Relaxed structures from a DFT study of C on Si's site next to interstitial H in SiO2 (P3221)

They can include metastable forms, forms that only their symmetry keeps from distorting, and reference structures, such as a clean host or a free molecule. Many lattices were held, and may come from another functional. Learned potentials proposed many of the starting structures, and made any amorphous part.

A supercell with the defect (1 C, 1 H, 48 O and 23 Si atoms, charge -1), relaxed in r2SCAN:
73
Lattice="0 -8.5203 -5.416 0 8.5203 -5.416 9.8384 0 -5.416" pbc="T T T"
O 8.235 0.684 -13.777
O 6.259 -1.014 -13.335
O 8.685 3.236 -13.321
Si 9.626 -4.248 -12.661
Si 7.238 0.067 -12.655
Si 9.771 4.165 -12.561
O 8.663 -3.105 -12.053
O 6.318 1.222 -12.013
O 3.181 -0.791 -11.637
O 9.028 5.255 -11.643
O 8.12 -0.612 -11.482
Si 8.627 -2.014 -10.867
Si 6.361 2.423 -10.928
Si 3.699 -2.025 -10.78
Si 8.74 6.521 -10.686
O 5.199 -1.691 -10.28
O 7.87 2.523 -10.337
O 2.845 2.834 -10.296
O 7.756 -6.038 -10.241
O 0.232 -1.546 -9.878
O 7.615 -2.521 -9.715
O 5.393 2.197 -9.694
O 7.584 6.057 -9.653
O 0.405 1.895 -9.594
O 2.721 -2.373 -9.539
Si 3.832 2.041 -9.213
Si 6.157 -2.221 -9.105
O 3.406 0.56 -9.117
Si 8.743 -6.453 -9.029
Si 8.705 2.018 -9.043
Si 6.123 6.325 -9.011
Si 1.304 -2.152 -8.807
O 5.533 -3.588 -8.541
O 0.734 -3.619 -8.396
O 8.121 0.642 -8.427
O 5.552 5.002 -8.299
O 3.829 -5.417 -7.89
O 6.302 -1.174 -7.887
O 3.81 3.026 -7.872
O 8.666 3.145 -7.888
H 2.561 0.298 -7.732
O 1.366 -1.333 -7.397
Si 4.752 -4.234 -7.289
Si 7.265 -0.057 -7.242
Si 4.686 4.185 -7.188
C 2.094 -0.23 -6.899
O 3.799 -3.163 -6.552
O 1.446 -7.336 -6.506
O 6.342 1.026 -6.502
O 3.741 5.202 -6.353
O 5.902 -4.749 -6.275
O 0.889 3.232 -6.261
O 8.261 -0.739 -6.162
O 1.201 0.568 -6.178
O 0.702 -4.861 -6.076
O 5.749 3.559 -6.128
O 3.113 -0.642 -6.027
Si 1.394 -6.156 -5.389
Si 3.669 -2.023 -5.414
Si 1.357 1.971 -5.38
Si 6.278 2.219 -5.423
O 2.843 2.331 -4.857
O 0.226 -1.866 -4.764
O 5.129 -1.725 -4.782
O 2.711 -2.516 -4.206
O 5.312 1.768 -4.202
O 0.394 1.801 -4.088
Si 1.249 -2.241 -3.585
Si 3.818 1.959 -3.622
O 3.275 0.604 -2.955
O 0.815 -3.597 -2.84
O 1.245 -1.008 -2.539
Si 2.274 0.018 -1.828

A supercell with the defect (1 C, 1 H, 48 O and 23 Si atoms, charge -1), relaxed in HSE06:
73
Lattice="0 -8.5203 -5.416 0 8.5203 -5.416 9.8384 0 -5.416" pbc="T T T"
O 8.238 0.714 -13.757
O 6.282 -1.007 -13.349
O 8.705 3.265 -13.335
Si 9.625 -4.25 -12.666
Si 7.248 0.07 -12.653
Si 9.796 4.165 -12.555
O 8.664 -3.112 -12.055
O 6.314 1.201 -11.998
O 3.162 -0.816 -11.649
O 9.066 5.23 -11.604
O 8.133 -0.62 -11.494
Si 8.618 -2.023 -10.873
Si 6.348 2.413 -10.93
Si 3.69 -2.03 -10.776
Si 8.745 6.505 -10.679
O 5.174 -1.669 -10.262
O 7.848 2.512 -10.329
O 2.823 2.86 -10.295
O 7.745 -6.027 -10.225
O 0.215 -1.542 -9.85
O 7.588 -2.519 -9.74
O 5.364 2.206 -9.709
O 7.573 6.048 -9.668
O 0.394 1.896 -9.604
O 2.704 -2.374 -9.546
Si 3.808 2.066 -9.219
Si 6.146 -2.208 -9.107
O 3.363 0.596 -9.123
Si 8.743 -6.435 -9.026
Si 8.7 2.018 -9.048
Si 6.126 6.327 -9.011
Si 1.299 -2.152 -8.8
O 5.529 -3.57 -8.535
O 0.737 -3.616 -8.388
O 8.131 0.65 -8.412
O 5.557 5.016 -8.284
O 3.831 -5.404 -7.902
O 6.314 -1.164 -7.897
O 3.806 3.048 -7.883
O 8.67 3.152 -7.906
H 2.561 0.29 -7.736
O 1.384 -1.34 -7.393
Si 4.758 -4.233 -7.292
Si 7.282 -0.066 -7.238
Si 4.693 4.186 -7.186
C 2.108 -0.245 -6.9
O 1.456 -7.337 -6.499
O 3.813 -3.175 -6.537
O 6.367 1.004 -6.475
O 5.91 -4.767 -6.297
O 0.908 3.199 -6.288
O 3.761 5.191 -6.331
O 8.278 -0.773 -6.18
O 1.227 0.544 -6.169
O 0.689 -4.875 -6.086
O 3.136 -0.654 -6.053
O 5.755 3.535 -6.148
Si 1.386 -6.157 -5.39
Si 3.672 -2.026 -5.414
Si 1.359 1.953 -5.387
Si 6.28 2.211 -5.419
O 0.205 -1.886 -4.751
O 5.122 -1.727 -4.769
O 2.832 2.322 -4.844
O 2.699 -2.502 -4.218
O 5.303 1.773 -4.209
O 0.378 1.797 -4.112
Si 1.247 -2.229 -3.585
Si 3.817 1.964 -3.62
O 3.291 0.615 -2.934
O 0.84 -3.57 -2.807
O 1.247 -0.978 -2.565
Si 2.277 0.023 -1.829

A supercell with the defect (1 C, 1 H, 48 O and 23 Si atoms, charge -1), relaxed in PBEsol:
73
Lattice="0 -8.5203 -5.416 0 8.5203 -5.416 9.8384 0 -5.416" pbc="T T T"
O 8.227 0.646 -13.807
O 6.226 -1.023 -13.308
O 8.661 3.198 -13.294
Si 9.631 -4.249 -12.656
Si 7.229 0.066 -12.656
Si 9.74 4.169 -12.561
O 8.653 -3.099 -12.062
O 6.312 1.242 -12.03
O 5.886 3.795 -11.656
O 8.972 5.283 -11.681
O 3.198 -0.759 -11.62
O 8.118 -0.594 -11.467
Si 8.641 -2.005 -10.865
Si 6.367 2.43 -10.918
Si 3.711 -2.015 -10.776
Si 8.734 6.54 -10.689
O 7.775 -6.033 -10.259
O 5.228 -1.689 -10.291
O 7.891 2.542 -10.347
O 2.87 2.845 -10.306
O 0.253 -1.544 -9.903
O 7.65 -2.526 -9.688
O 5.417 2.171 -9.664
O 0.425 1.884 -9.578
O 7.594 6.066 -9.632
O 2.746 -2.381 -9.521
Si 3.837 2.028 -9.209
Si 6.172 -2.232 -9.099
O 3.392 0.541 -9.128
Si 8.747 -6.472 -9.031
Si 8.719 2.008 -9.048
Si 6.116 6.326 -9.009
Si 1.31 -2.157 -8.81
O 5.543 -3.613 -8.549
O 8.115 0.623 -8.451
O 0.738 -3.634 -8.409
O 5.546 4.981 -8.323
O 3.813 -5.425 -7.877
O 6.288 -1.188 -7.865
O 3.798 3.005 -7.854
O 8.673 3.124 -7.872
H 2.628 0.239 -7.761
O 1.348 -1.337 -7.391
Si 4.743 -4.231 -7.283
Si 7.254 -0.048 -7.244
Si 4.677 4.185 -7.188
C 2.092 -0.237 -6.91
O 3.779 -3.139 -6.575
O 1.431 -7.323 -6.522
O 6.313 1.05 -6.53
O 3.722 5.218 -6.369
O 1.19 0.632 -6.285
O 0.883 3.295 -6.216
O 0.711 -4.838 -6.052
O 8.257 -0.692 -6.138
O 5.749 3.591 -6.107
O 3.037 -0.637 -5.951
Si 1.406 -6.152 -5.383
Si 3.656 -2.024 -5.399
Si 1.364 1.987 -5.4
Si 6.281 2.231 -5.424
O 2.862 2.34 -4.88
O 0.26 -1.837 -4.787
O 5.133 -1.707 -4.794
O 2.734 -2.561 -4.169
O 5.33 1.762 -4.187
O 0.414 1.768 -4.092
Si 1.254 -2.255 -3.583
Si 3.821 1.956 -3.626
O 3.27 0.585 -2.977
O 0.779 -3.623 -2.873
O 1.236 -1.033 -2.511
Si 2.271 0.019 -1.828

A supercell with the defect (1 C, 1 H, 48 O and 23 Si atoms, charge -1), relaxed in RPBE:
73
Lattice="0 -8.5203 -5.416 0 8.5203 -5.416 9.8384 0 -5.416" pbc="T T T"
O 8.212 0.621 -13.803
O 6.198 -1.03 -13.288
O 8.649 3.178 -13.29
Si 9.643 -4.259 -12.647
Si 7.21 0.059 -12.636
Si 9.714 4.181 -12.57
O 8.655 -3.106 -12.058
O 6.294 1.245 -12.007
O 8.91 5.332 -11.761
O 3.219 -0.711 -11.591
O 8.109 -0.597 -11.444
Si 8.648 -2.012 -10.853
Si 6.382 2.454 -10.91
Si 3.727 -1.997 -10.778
Si 8.72 6.56 -10.713
O 7.922 2.567 -10.361
O 7.78 -6.047 -10.274
O 5.263 -1.7 -10.312
O 2.885 2.76 -10.291
O 0.27 -1.563 -9.949
O 7.678 -2.552 -9.659
O 0.428 1.844 -9.567
O 5.463 2.23 -9.623
O 7.6 6.073 -9.631
O 2.765 -2.384 -9.516
Si 3.887 1.998 -9.173
Si 6.184 -2.249 -9.096
O 3.567 0.482 -9.059
Si 8.726 1.998 -9.052
Si 8.74 -6.496 -9.031
Si 6.111 6.334 -9.016
Si 1.31 -2.169 -8.828
O 5.537 -3.639 -8.573
O 8.091 0.61 -8.476
O 0.75 -3.655 -8.416
O 5.54 4.973 -8.348
O 3.792 -5.431 -7.857
O 8.683 3.102 -7.856
O 6.28 -1.216 -7.842
H 2.659 0.207 -7.761
O 3.78 3.001 -7.829
O 1.306 -1.317 -7.418
Si 4.736 -4.227 -7.287
Si 7.227 -0.037 -7.249
Si 4.669 4.197 -7.192
C 2.075 -0.222 -6.935
O 3.771 -3.115 -6.593
O 6.266 1.07 -6.558
O 1.394 -7.333 -6.538
O 1.175 0.715 -6.382
O 3.704 5.247 -6.397
O 5.893 -4.7 -6.239
O 0.849 3.367 -6.154
O 8.241 -0.633 -6.115
O 5.752 3.624 -6.097
O 0.735 -4.83 -6.031
O 2.976 -0.62 -5.914
Si 1.403 -6.174 -5.379
Si 3.652 -2.006 -5.402
Si 1.357 2.018 -5.409
Si 6.27 2.242 -5.43
O 2.861 2.366 -4.887
O 0.278 -1.823 -4.786
O 5.138 -1.672 -4.809
O 2.754 -2.58 -4.162
O 5.328 1.765 -4.181
O 0.425 1.728 -4.091
Si 1.265 -2.277 -3.58
Si 3.81 1.959 -3.625
O 3.254 0.574 -2.995
O 0.781 -3.664 -2.902
O 1.24 -1.078 -2.474
Si 2.266 0.012 -1.826
